Relaxed surfaces of AuLiGa2 (Fm-3m)

Miller indices refer to the conventional cell with roughly a = 6.2 Å. A slab's termination, or an adsorbate's site, needn't be the most stable one. Unless it was free, the lattice is the bulk crystal's, which may come from another functional.

A (111) slab (8 Au, 16 Ga and 8 Li atoms), relaxed in r2SCAN with the first 14 atoms held:
32
Lattice="4.4651 0 0 0 7.7337 0 0 0 28.8029" pbc="T T F"
Ga 0 0 11.667
Ga 2.233 3.867 11.667
Au 0 2.578 12.579
Au 2.233 6.445 12.579
Ga 2.233 1.289 13.49
Ga 0 5.156 13.49
Li 0 0 14.401
Li 2.233 3.867 14.401
Ga 0 2.578 15.313
Ga 2.233 6.445 15.313
Au 2.233 1.289 16.224
Au 0 5.156 16.224
Ga 0 0 17.136
Ga 2.233 3.867 17.136
Li 0 2.627 7.093
Ga 0 5.24 7.688
Ga 2.233 1.27 7.891
Ga 2.233 6.412 8.916
Au 0 0.063 8.995
Au 2.233 3.798 9.046
Ga 0 2.586 9.821
Li 0 5.297 10.589
Li 2.233 1.069 10.672
Li 0 2.798 18.131
Li 2.233 6.304 18.214
Ga 2.233 1.281 18.982
Au 0 0.069 19.757
Au 2.233 3.803 19.808
Ga 0 5.188 19.887
Ga 0 2.597 20.912
Ga 2.233 6.361 21.115
Li 2.233 1.24 21.71

A (111) slab (4 Au, 8 Ga and 4 Li atoms), relaxed in r2SCAN with the first 6 atoms held:
16
Lattice="4.4651 0 0 -2.2325 3.8669 0 0 0 27.8914" pbc="T T F"
Au 0 2.578 11.667
Ga 2.233 1.289 12.579
Li 0 0 13.49
Ga 0 2.578 14.401
Au 2.233 1.289 15.313
Ga 0 0 16.224
Ga 2.233 1.289 6.749
Ga 0 2.578 8.088
Au 0 0 8.162
Li 2.233 1.289 9.676
Ga 0 0 10.765
Li 0 2.578 17.137
Ga 2.233 1.289 18.12
Au 0 0 18.916
Ga 0 2.578 19.935
Li 2.233 1.289 20.799

A (110) slab (7 Au, 14 Ga and 7 Li atoms), relaxed in r2SCAN:
28
Lattice="4.4651 0 0 0 6.3146 0 0 0 27.6152" pbc="T T F"
Li 0 3.157 6.352
Ga 2.233 1.528 6.922
Ga 2.233 4.786 6.922
Au 0 0 7.268
Ga 0 1.71 9.206
Ga 0 4.605 9.206
Li 2.233 0 9.323
Au 2.233 3.157 9.451
Au 0 0 11.486
Ga 2.233 1.544 11.58
Li 0 3.157 11.554
Ga 2.233 4.771 11.58
Li 2.233 0 13.808
Ga 0 1.57 13.808
Au 2.233 3.157 13.808
Ga 0 4.744 13.808
Ga 2.233 1.544 16.035
Ga 2.233 4.771 16.035
Au 0 0 16.129
Li 0 3.157 16.061
Au 2.233 3.157 18.164
Li 2.233 0 18.292
Ga 0 1.71 18.409
Ga 0 4.605 18.409
Au 0 0 20.347
Ga 2.233 1.528 20.693
Ga 2.233 4.786 20.693
Li 0 3.157 21.263

A (311) slab (14 Au, 28 Ga and 14 Li atoms), relaxed in r2SCAN with the first 22 atoms held:
56
Lattice="4.4651 0 0 0 14.809 0 0 0 27.5474" pbc="T T F"
Ga 0 6.731 11.394
Ga 2.233 14.136 11.394
Au 0 4.039 11.87
Au 2.233 11.443 11.87
Ga 0 1.346 12.346
Ga 2.233 8.751 12.346
Li 2.233 6.058 12.822
Li 0 13.463 12.822
Ga 2.233 3.366 13.298
Ga 0 10.77 13.298
Au 2.233 0.673 13.774
Au 0 8.078 13.774
Ga 0 5.385 14.25
Ga 2.233 12.79 14.25
Li 0 2.693 14.726
Li 2.233 10.097 14.726
Ga 0 0 15.202
Ga 2.233 7.404 15.202
Au 2.233 4.712 15.678
Au 0 12.116 15.678
Ga 2.233 2.019 16.154
Ga 0 9.424 16.154
Li 0 1.291 7.287
Li 0 4.542 7.341
Ga 2.233 6.194 7.747
Ga 0 13.28 7.753
Ga 0 7.671 8.13
Ga 2.233 0.063 8.304
Au 2.233 2.755 8.268
Au 0 10.617 8.336
Ga 2.233 9.309 8.486
Li 2.233 12.001 8.861
Ga 0 2.749 9.533
Au 0 0.033 10.126
Ga 2.233 4.663 10.181
Au 2.233 7.299 10.231
Ga 0 12.137 10.488
Li 0 9.384 10.69
Li 2.233 1.912 10.855
Li 2.233 14.243 16.693
Li 0 6.771 16.857
Ga 0 4.018 17.06
Au 2.233 8.857 17.316
Au 0 1.313 17.421
Ga 2.233 11.492 17.367
Ga 0 13.406 18.015
Li 2.233 4.154 18.687
Ga 2.233 6.847 19.062
Ga 2.233 1.284 19.244
Au 0 5.538 19.211
Au 2.233 13.401 19.279
Ga 0 8.485 19.417
Ga 0 2.875 19.795
Ga 2.233 9.962 19.801
Li 0 11.613 20.206
Li 0 0.055 20.26

A (331) slab (16 Au, 32 Ga and 16 Li atoms), relaxed in r2SCAN with the first 22 atoms held:
64
Lattice="8.9301 0 0 2.2325 9.7314 0 0 0 25.8093" pbc="T T F"
Ga 2.233 5.634 11.094
Ga 6.698 5.634 11.094
Li 4.465 4.097 11.456
Li 8.93 4.097 11.456
Ga 2.233 2.561 11.818
Ga 6.698 2.561 11.818
Au 4.465 1.024 12.18
Au 8.93 1.024 12.18
Ga 4.465 9.219 12.542
Ga 8.93 9.219 12.542
Li 2.233 7.683 12.905
Li 6.698 7.683 12.905
Ga 4.465 6.146 13.267
Ga 8.93 6.146 13.267
Au 2.233 4.61 13.629
Au 6.698 4.61 13.629
Ga 4.465 3.073 13.991
Ga 8.93 3.073 13.991
Li 2.233 1.537 14.353
Li 6.698 1.537 14.353
Ga 0 0 14.715
Ga 4.465 0 14.715
Ga 2.051 0.745 6.912
Li 4.057 2.687 7.128
Ga 6.589 1.224 7.249
Li 2.118 6.487 7.735
Li 6.599 6.49 7.727
Au 11.025 9.554 8.061
Au 6.544 9.651 8.103
Ga 8.802 8.116 8.185
Ga 4.361 8.03 8.252
Ga 8.879 2.431 8.675
Ga 4.389 5.217 8.809
Ga 8.845 5.265 8.858
Au 2.192 3.724 9.324
Au 6.612 3.713 9.304
Ga 4.465 2.081 9.638
Li 1.986 0.783 9.82
Li 6.899 0.613 10.009
Ga 2.275 8.572 10.41
Ga 6.7 8.605 10.405
Au 4.486 7.118 10.867
Au 8.956 7.171 10.882
Au 4.444 8.247 14.942
Au 8.905 8.194 14.928
Ga 2.231 6.76 15.404
Ga 6.655 6.794 15.4
Li 8.729 5.021 15.8
Li 4.712 4.851 15.99
Ga 2.233 3.553 16.171
Au 4.506 1.91 16.485
Au 9.015 1.921 16.505
Ga 2.308 0.417 17.001
Ga 6.783 0.369 16.952
Ga 6.749 3.203 17.134
Ga 9.058 7.249 17.625
Ga 4.569 7.336 17.557
Au 2.386 5.714 17.706
Au 6.835 5.811 17.748
Li 2.331 8.875 18.082
Li 6.812 8.878 18.074
Ga 9.038 4.41 18.56
Li 2.64 2.947 18.682
Ga 4.646 4.889 18.897

A (211) slab (8 Au, 16 Ga and 8 Li atoms), relaxed in r2SCAN with the first 16 atoms held:
32
Lattice="4.4651 0 0 0 10.9371 0 0 0 23.2427" pbc="T T F"
Ga 0 0.911 9.688
Au 0 3.646 9.688
Ga 0 6.38 9.688
Li 0 9.114 9.688
Au 2.233 0 10.977
Ga 2.233 2.734 10.977
Li 2.233 5.469 10.977
Ga 2.233 8.203 10.977
Li 0 1.823 12.266
Ga 0 4.557 12.266
Au 0 7.291 12.266
Ga 0 10.026 12.266
Ga 2.233 0.911 13.555
Au 2.233 3.646 13.555
Ga 2.233 6.38 13.555
Li 2.233 9.114 13.555
Ga 0 7.915 6.947
Li 0 5.258 7.105
Ga 0 2.41 7.185
Au 0 10.601 7.459
Ga 2.233 9.29 7.561
Li 2.233 1.056 8.013
Ga 2.233 4.01 8.156
Au 2.233 6.762 8.328
Au 0 0.529 14.915
Ga 0 3.281 15.087
Li 0 6.235 15.23
Ga 0 8.938 15.681
Au 2.233 7.628 15.783
Li 2.233 2.033 16.138
Ga 2.233 4.882 16.058
Ga 2.233 10.314 16.296

A (210) slab (16 Au, 32 Ga and 16 Li atoms), relaxed in r2SCAN with the first 20 atoms held:
64
Lattice="7.7337 0 0 -2.5779 11.5288 0 0 0 25.5158" pbc="T T F"
Li 2.578 2.306 11.346
Au 3.867 5.188 11.346
Li 5.156 8.07 11.346
Au -1.289 10.952 11.346
Ga 0 1.729 12.052
Ga 1.289 4.612 12.052
Ga 2.578 7.494 12.052
Ga 3.867 10.376 12.052
Au 5.156 1.153 12.758
Li 6.445 4.035 12.758
Au 0 6.917 12.758
Li 1.289 9.799 12.758
Ga 2.578 0.576 13.464
Ga 3.867 3.459 13.464
Ga 5.156 6.341 13.464
Ga -1.289 9.223 13.464
Li 0 0 14.17
Au 1.289 2.882 14.17
Li 2.578 5.764 14.17
Au 3.867 8.647 14.17
Li 1.056 2.528 7.028
Li -0.708 10.178 7.581
Ga 2.184 10.582 7.591
Au 7.104 0.165 7.705
Li 4.766 4.862 7.764
Ga -0.244 4.978 7.834
Ga 6.154 2.564 7.943
Ga 1.211 8.082 7.853
Ga 4.669 9.259 8.516
Ga 2.201 4.454 8.587
Au 3.564 2.258 8.704
Au -1.297 7.346 8.682
Ga 3.464 6.894 8.995
Ga 1.185 1.124 9.24
Ga 0.875 11.315 9.82
Li 6.079 0.462 10.045
Au 0.049 3.429 10.149
Li 1.017 6.375 10.07
Au 2.565 9.232 10.171
Ga 5.155 2.948 10.628
Ga 6.271 5.593 10.551
Ga -0.069 8.768 10.577
Ga -0.006 5.139 14.827
Ga 6.489 2.372 14.897
Ga 2.641 10.979 14.9
Au 5.177 4.58 15.269
Au 0.143 10.349 15.363
Li -1.157 7.703 15.553
Ga 1.823 8.086 15.661
Ga 1.547 1.109 16.177
Ga 2.888 3.35 16.553
Au 6.775 0.649 16.749
Au 1.306 5.618 16.971
Ga 3.816 5.833 17.064
Ga 3.723 9.668 17.174
Li 4.02 0.701 17.3
Ga 5.377 2.928 17.524
Li 0.382 3.061 17.736
Ga 6.467 5.276 17.684
Ga 1.195 9.688 17.718
Li -1.47 10.321 17.681
Au 5.254 7.749 17.826
Ga -0.004 7.554 18.221
Li 2.629 7.58 18.662
